Relaxed surfaces of Ca2Ti3O8 (C2/m)

Miller indices refer to the conventional cell with roughly a = 11.2 Å, b = 6.1 Å, c = 5.1 Å, beta = 110.5°. A slab's termination, or an adsorbate's site, needn't be the most stable one. Unless it was free, the lattice is the bulk crystal's, which may come from another functional.

A (100) slab with CO added as an adsorbate (1 C, 8 Ca, 33 O and 12 Ti atoms), relaxed in r2SCAN with the first 16 atoms held:
54
Lattice="5.0495 6.0698 0 -5.0495 6.0698 0 0 0 24.933" pbc="T T F"
Ca -1.987 6.076 6.669
Ca 3.027 6.073 6.656
O -5.041 6.074 7.425
O 0.051 6.077 7.407
O -0.289 3.035 7.589
O -2.845 4.386 7.585
O 2.216 4.368 7.587
O -2.842 7.763 7.592
O 2.213 7.784 7.577
O -0.29 9.105 7.596
Ti 0.598 1.46 8.574
Ti -1.888 3.049 8.611
Ti 0.624 4.63 8.596
Ti 0.613 7.551 8.57
Ti -1.907 9.103 8.637
Ti 0.605 10.682 8.589
O -3.831 6.074 9.649
O 1.232 6.08 9.647
O 1.43 9.111 9.642
O -0.987 1.691 9.694
O 1.431 3.046 9.651
O -0.978 4.405 9.689
O -0.979 7.747 9.696
O -0.986 10.459 9.702
Ca -1.903 6.075 10.965
Ca 3.138 6.078 10.962
Ca -0.056 3.04 11.475
Ca -0.052 9.098 11.478
O -0.976 1.355 12.728
O -0.973 4.717 12.746
O -0.984 10.787 12.732
O 1.865 3.038 12.805
O -3.389 6.076 12.776
O 1.662 6.065 12.814
O -0.974 7.422 12.754
O 1.876 9.093 12.783
Ti 5.006 6.073 13.744
Ti -2.577 4.46 13.844
Ti -0.072 6.056 13.839
Ti 2.47 4.484 13.862
Ti -2.548 7.644 13.881
Ti 2.478 7.617 13.885
O 0.884 1.328 14.849
O 0.873 10.793 14.813
O 0.881 4.718 14.872
O -1.673 6.074 14.855
O 3.397 6.095 14.852
O 0.874 7.417 14.865
O -1.992 3.036 15.023
O -1.963 9.105 15.026
Ca 0.031 3.001 15.819
Ca 0.063 9.13 15.82
C -0.39 0.529 17.178
O -0.276 11.582 17.476

A (100) slab with H2O added as an adsorbate (8 Ca, 2 H, 33 O and 12 Ti atoms), relaxed in r2SCAN with the first 16 atoms held:
55
Lattice="5.0495 6.0698 0 -5.0495 6.0698 0 0 0 24.933" pbc="T T F"
Ca -1.987 6.076 6.669
Ca 3.027 6.073 6.656
O -5.041 6.074 7.425
O 0.051 6.077 7.407
O -0.289 3.035 7.589
O -2.845 4.386 7.585
O 2.216 4.368 7.587
O -2.842 7.763 7.592
O 2.213 7.784 7.577
O -0.29 9.105 7.596
Ti 0.598 1.46 8.574
Ti -1.888 3.049 8.611
Ti 0.624 4.63 8.596
Ti 0.613 7.551 8.57
Ti -1.907 9.103 8.637
Ti 0.605 10.682 8.589
O 1.433 3.046 9.649
O -3.831 6.074 9.648
O 1.231 6.079 9.648
O 1.429 9.111 9.644
O -0.983 1.693 9.696
O -0.975 4.402 9.692
O -0.982 7.746 9.692
O -0.989 10.462 9.7
Ca -1.899 6.067 10.965
Ca 3.136 6.081 10.957
Ca -0.03 3.051 11.482
Ca -0.075 9.109 11.476
O -1.003 1.385 12.718
O -0.953 7.401 12.733
O -0.954 10.829 12.729
O 1.938 3.075 12.769
O -0.989 4.7 12.763
O -3.389 6.077 12.766
O 1.665 6.076 12.815
O 1.819 9.124 12.82
Ti -0.023 0.04 13.706
Ti -0.073 6.047 13.837
Ti 2.445 7.65 13.849
Ti -2.579 4.501 13.886
Ti 2.492 4.518 13.894
Ti -2.528 7.701 13.862
O 0.89 1.429 14.758
O 0.883 4.68 14.856
O -1.674 6.082 14.853
O 3.396 6.109 14.858
O 0.873 7.391 14.871
O 0.876 10.889 14.881
O -2.038 3.05 15.044
O -1.897 9.124 15.002
Ca 0.134 9.137 15.811
Ca -0.023 2.99 15.895
H 3.96 6.576 16.379
H 0.369 0.477 16.691
O -0.451 0.813 17.089

A (100) slab with H2O added as an adsorbate (8 Ca, 2 H, 33 O and 12 Ti atoms), relaxed in r2SCAN with the first 16 atoms held:
55
Lattice="5.0495 6.0698 0 -5.0495 6.0698 0 0 0 24.933" pbc="T T F"
Ca -1.987 6.076 6.669
Ca 3.027 6.073 6.656
O -5.041 6.074 7.425
O 0.051 6.077 7.407
O -0.289 3.035 7.589
O -2.845 4.386 7.585
O 2.216 4.368 7.587
O -2.842 7.763 7.592
O 2.213 7.784 7.577
O -0.29 9.105 7.596
Ti 0.598 1.46 8.574
Ti -1.888 3.049 8.611
Ti 0.624 4.63 8.596
Ti 0.613 7.551 8.57
Ti -1.907 9.103 8.637
Ti 0.605 10.682 8.589
O -3.831 6.074 9.648
O 1.23 6.079 9.65
O 1.423 9.111 9.641
O -0.984 1.692 9.696
O 1.434 3.046 9.652
O -0.973 4.398 9.689
O -0.982 7.75 9.691
O -0.992 10.462 9.704
Ca -1.881 6.072 10.96
Ca 3.142 6.076 10.956
Ca -0.032 3.034 11.481
Ca -0.11 9.118 11.483
O -1.011 1.364 12.716
O -0.974 4.704 12.732
O -3.386 6.089 12.736
O -0.953 7.387 12.734
O 1.833 9.122 12.731
O 1.946 3.053 12.772
O 1.683 6.046 12.824
O -0.983 10.847 12.777
Ti -4.98 6.143 13.726
Ti 2.5 4.413 13.844
Ti 2.43 7.703 13.757
Ti -2.542 4.499 13.854
Ti 0.011 5.983 13.864
Ti -2.435 7.639 13.916
O 0.914 1.419 14.753
O -1.674 6.055 14.836
O 0.867 7.405 14.821
O 0.879 10.844 14.801
O -2.039 3.057 14.948
O 0.881 4.635 14.861
O 3.42 6.178 14.946
O -1.822 9.098 14.988
H 3.52 6.476 15.892
Ca 0.229 9.131 15.867
Ca -0.091 2.875 16.021
O -1.076 1.432 17.31
H 3.885 7.041 18.143

A (100) slab (8 Ca, 32 O and 12 Ti atoms), relaxed in r2SCAN with the first 16 atoms held:
52
Lattice="5.0495 6.0698 0 -5.0495 6.0698 0 0 0 24.933" pbc="T T F"
Ca -1.987 6.076 6.669
Ca 3.027 6.073 6.656
O -5.041 6.074 7.425
O 0.051 6.077 7.407
O -0.289 3.035 7.589
O -2.845 4.386 7.585
O 2.216 4.368 7.587
O -2.842 7.763 7.592
O 2.213 7.784 7.577
O -0.29 9.105 7.596
Ti 0.598 1.46 8.574
Ti -1.888 3.049 8.611
Ti 0.624 4.63 8.596
Ti 0.613 7.551 8.57
Ti -1.907 9.103 8.637
Ti 0.605 10.682 8.589
O 1.43 3.044 9.65
O 1.237 6.08 9.644
O 1.43 9.112 9.642
O -0.987 1.692 9.696
O -0.98 4.407 9.688
O -3.835 6.074 9.651
O -0.98 7.746 9.695
O -0.986 10.458 9.702
Ca -1.912 6.075 10.965
Ca 3.15 6.076 10.967
Ca -0.061 3.041 11.474
Ca -0.053 9.107 11.476
O -0.976 1.36 12.746
O -0.978 4.721 12.742
O -0.98 7.434 12.745
O -0.978 10.785 12.746
O 1.858 3.039 12.793
O -3.394 6.076 12.796
O 1.659 6.078 12.794
O 1.867 9.11 12.792
Ti -0.067 6.077 13.813
Ti 4.984 6.072 13.815
Ti -2.568 4.503 13.868
Ti 2.478 4.505 13.863
Ti -2.579 7.655 13.852
Ti 2.476 7.653 13.853
O -1.671 6.07 14.848
O 3.377 6.068 14.848
O 0.878 1.338 14.858
O 0.878 4.741 14.854
O 0.879 7.412 14.854
O 0.879 10.804 14.856
O -1.987 3.04 15.024
O -1.995 9.11 15.025
Ca 0.048 3.04 15.777
Ca 0.039 9.107 15.777
